Relaxed structures from a DFT study of a free-standing (111) film of 5 cation layers cut from cubic P-43m ZrO2; with 4 H2O taken up on each face per 45 Å² cell

They can include metastable forms, forms that only their symmetry keeps from distorting, and reference structures, such as a clean host or a free molecule. Many lattices were held, and may come from another functional. Learned potentials proposed many of the starting structures, and made any amorphous part.

A film (16 H, 48 O and 20 Zr atoms), relaxed in r2SCAN+rVV10:
84
Lattice="7.2178 0 0 3.6089 6.2508 0 0 0 33.3" pbc="T T F"
H 3.974 2.301 7.01
H 9.394 5.425 6.993
H 2.736 0.377 7.489
H 1.691 2.186 7.489
H 8.144 3.492 7.481
H 7.095 5.313 7.482
O 7.985 2.523 7.582
O 6.176 5.659 7.584
O 3.385 1.959 7.687
O 8.804 5.085 7.67
H 5.99 1.385 7.897
H 4.193 4.503 7.898
O 5.858 1.303 8.846
O 4.055 4.428 8.847
O 7.288 4.21 9.548
O 1.874 1.086 9.564
Zr 3.755 2.17 9.775
Zr 9.17 5.297 9.754
Zr 7.469 2.234 9.957
Zr 5.669 5.358 9.959
O 4.068 0.261 10.463
O 2.261 3.398 10.47
O 5.342 3.09 10.754
O 10.748 6.209 10.752
O 7.536 2.276 11.978
O 5.732 5.401 11.982
O 3.54 2.041 12.307
O 8.953 5.172 12.337
Zr 0.073 0.034 12.83
Zr 5.49 3.166 12.833
Zr 3.742 0.081 12.927
Zr 1.941 3.2 12.914
O 5.698 1.206 13.464
O 3.888 4.317 13.46
O 1.678 0.984 13.77
O 7.086 4.107 13.784
O 3.819 0.184 14.97
O 2.027 3.255 14.969
O 5.245 3.027 15.304
O 10.691 6.147 15.254
Zr 1.814 1.031 15.822
Zr 7.233 4.125 15.842
Zr 5.473 1.04 15.896
Zr 3.634 4.187 15.907
O 7.4 2.149 16.439
O 5.637 5.313 16.478
O 8.815 5.116 16.726
O 3.366 2.027 16.813
O 5.546 1.07 17.947
O 3.691 4.464 17.952
O 7.08 3.99 18.217
O 1.539 0.877 18.366
Zr 5.452 5.09 18.815
Zr 8.994 5.154 18.813
Zr 3.516 1.917 18.859
Zr 7.139 2.025 18.953
O 2.035 3.212 19.548
O 7.299 6.206 19.459
O 5.115 2.976 19.573
O 6.719 0.052 19.961
O 7.199 2.613 20.921
O 5.389 5.132 20.861
O 3.497 1.794 21.207
O 8.57 5.035 21.588
Zr 5.246 2.995 21.693
Zr 1.826 2.94 21.857
Zr 6.869 6.073 21.864
Zr 10.588 6.095 22.003
O 3.563 4.049 22.337
O 1.449 0.93 22.45
O 5.707 1.278 22.697
O 6.174 4.315 23.115
H 6.921 3.963 23.644
H 4.624 0.848 23.825
O 8.58 3.297 23.903
O 3.817 0.282 23.997
H 9.01 4.094 24.239
H 4.333 4.956 24.235
O 3.657 5.646 24.353
H 3.147 0.702 24.587
H 0.534 0.134 24.79
H 1.548 2.126 24.825
O 1.722 1.281 25.387
H 1.726 1.556 26.307

A film (16 H, 48 O and 20 Zr atoms), relaxed in r2SCAN+rVV10:
84
Lattice="7.2178 0 0 3.6089 6.2508 0 0 0 33.4" pbc="T T F"
H 3.995 2.309 7.039
H 9.414 5.436 7.021
H 2.756 0.382 7.517
H 1.713 2.193 7.516
H 8.165 3.499 7.508
H 7.117 5.32 7.51
O 8.006 2.53 7.61
O 6.198 5.664 7.611
O 3.407 1.966 7.715
O 8.826 5.093 7.697
H 6.014 1.396 7.926
H 4.214 4.514 7.927
O 5.88 1.312 8.875
O 4.076 4.437 8.875
O 1.896 1.092 9.593
O 7.311 4.215 9.575
Zr 3.778 2.175 9.802
Zr 9.192 5.302 9.781
Zr 7.494 2.24 9.987
Zr 5.693 5.363 9.988
O 4.091 0.267 10.49
O 2.284 3.404 10.497
O 5.362 3.099 10.782
O 10.766 6.218 10.783
O 7.556 2.288 12.009
O 5.752 5.41 12.012
O 3.562 2.046 12.336
O 8.973 5.177 12.372
Zr 0.093 0.037 12.86
Zr 1.964 3.205 12.949
Zr 5.51 3.171 12.859
Zr 3.762 0.086 12.959
O 5.72 1.213 13.499
O 3.909 4.321 13.486
O 1.695 0.992 13.8
O 7.1 4.117 13.819
O 3.832 0.203 15.002
O 2.047 3.262 15.001
O 5.261 3.033 15.347
O 10.712 6.148 15.286
Zr 1.836 1.032 15.851
Zr 5.495 1.041 15.927
Zr 7.247 4.121 15.874
Zr 3.653 4.192 15.952
O 7.419 2.146 16.465
O 5.664 5.321 16.525
O 8.824 5.124 16.753
O 3.37 2.042 16.86
O 5.563 1.082 17.98
O 3.704 4.506 17.986
O 7.102 3.97 18.251
O 1.543 0.885 18.419
Zr 9.002 5.148 18.836
Zr 3.523 1.896 18.903
Zr 5.484 5.093 18.867
Zr 7.148 2.02 18.986
O 7.304 6.19 19.422
O 5.113 3.004 19.594
O 2.061 3.216 19.616
O 6.712 0.061 20.003
O 5.386 5.138 20.94
O 7.187 2.616 20.965
O 3.556 1.757 21.263
Zr 5.246 3.031 21.693
O 8.594 5.07 21.659
Zr 1.829 2.918 21.896
Zr 10.637 6.013 22.004
Zr 6.879 6.07 22.089
O 3.569 4.017 22.37
O 1.421 0.939 22.46
O 5.82 1.324 22.839
O 6.16 4.264 23.187
H 5.14 1.047 23.526
H 6.905 3.887 23.706
O 8.574 3.285 23.92
O 3.78 0.395 23.97
H 8.979 4.091 24.268
H 4.231 4.909 24.334
O 3.578 5.625 24.35
H 3.132 0.624 24.652
H 0.428 0.122 24.82
H 1.418 2.072 24.893
O 1.477 1.244 25.479
H 1.332 1.542 26.379

A film (16 H, 48 O and 20 Zr atoms), relaxed in r2SCAN+rVV10:
84
Lattice="7.2178 0 0 3.6089 6.2508 0 0 0 32.4" pbc="T T F"
H 3.985 2.302 7.038
H 9.405 5.426 7.013
H 2.749 0.376 7.513
H 1.706 2.183 7.513
H 8.155 3.487 7.501
H 7.106 5.311 7.503
O 7.998 2.518 7.604
O 6.188 5.657 7.605
O 3.397 1.957 7.714
O 8.817 5.084 7.689
H 6.002 1.385 7.921
H 4.207 4.502 7.921
O 5.87 1.301 8.869
O 4.068 4.426 8.87
O 1.887 1.083 9.59
O 7.3 4.206 9.568
Zr 3.768 2.167 9.803
Zr 9.182 5.293 9.772
Zr 7.482 2.231 9.981
Zr 5.681 5.354 9.982
O 4.082 0.256 10.486
O 2.272 3.396 10.492
O 5.355 3.089 10.777
O 10.757 6.206 10.774
O 7.548 2.274 12.001
O 5.742 5.4 12.006
O 3.552 2.037 12.325
O 8.966 5.169 12.364
Zr 0.086 0.029 12.852
Zr 3.754 0.078 12.947
Zr 1.953 3.197 12.938
Zr 5.503 3.162 12.857
O 5.711 1.203 13.489
O 3.9 4.312 13.481
O 1.688 0.983 13.793
O 7.099 4.104 13.807
O 3.828 0.187 14.991
O 2.039 3.252 14.993
O 5.258 3.024 15.328
O 10.707 6.142 15.277
Zr 1.829 1.025 15.845
Zr 5.486 1.033 15.916
Zr 7.251 4.116 15.865
Zr 3.647 4.184 15.934
O 7.412 2.141 16.459
O 5.657 5.308 16.507
O 8.823 5.117 16.748
O 3.379 2.03 16.837
O 5.558 1.068 17.969
O 3.699 4.488 17.97
O 7.104 3.975 18.238
O 1.552 0.878 18.376
Zr 5.477 5.088 18.827
Zr 9.008 5.149 18.845
Zr 3.53 1.896 18.878
Zr 7.155 2.014 18.965
O 7.297 6.194 19.443
O 5.122 2.99 19.567
O 2.07 3.201 19.589
O 6.739 0.061 19.975
O 7.202 2.621 20.934
O 5.381 5.119 20.899
O 3.574 1.767 21.266
O 8.615 5.069 21.578
Zr 5.263 3.036 21.667
Zr 1.839 2.921 21.882
Zr 10.652 6.01 21.997
Zr 6.883 6.058 21.982
O 1.447 0.927 22.404
O 3.582 4.015 22.365
O 5.836 1.334 22.795
O 6.222 4.276 23.118
H 5.144 1.016 23.457
H 6.969 3.881 23.63
O 3.801 0.359 23.947
O 8.569 3.313 23.879
H 9.079 4.036 24.266
O 3.469 5.677 24.309
H 3.995 4.87 24.394
H 7.655 5.931 24.583
H 0.427 0.149 24.794
H 1.288 1.961 24.943
H 2.276 0.819 24.961
O 1.439 1.093 25.387
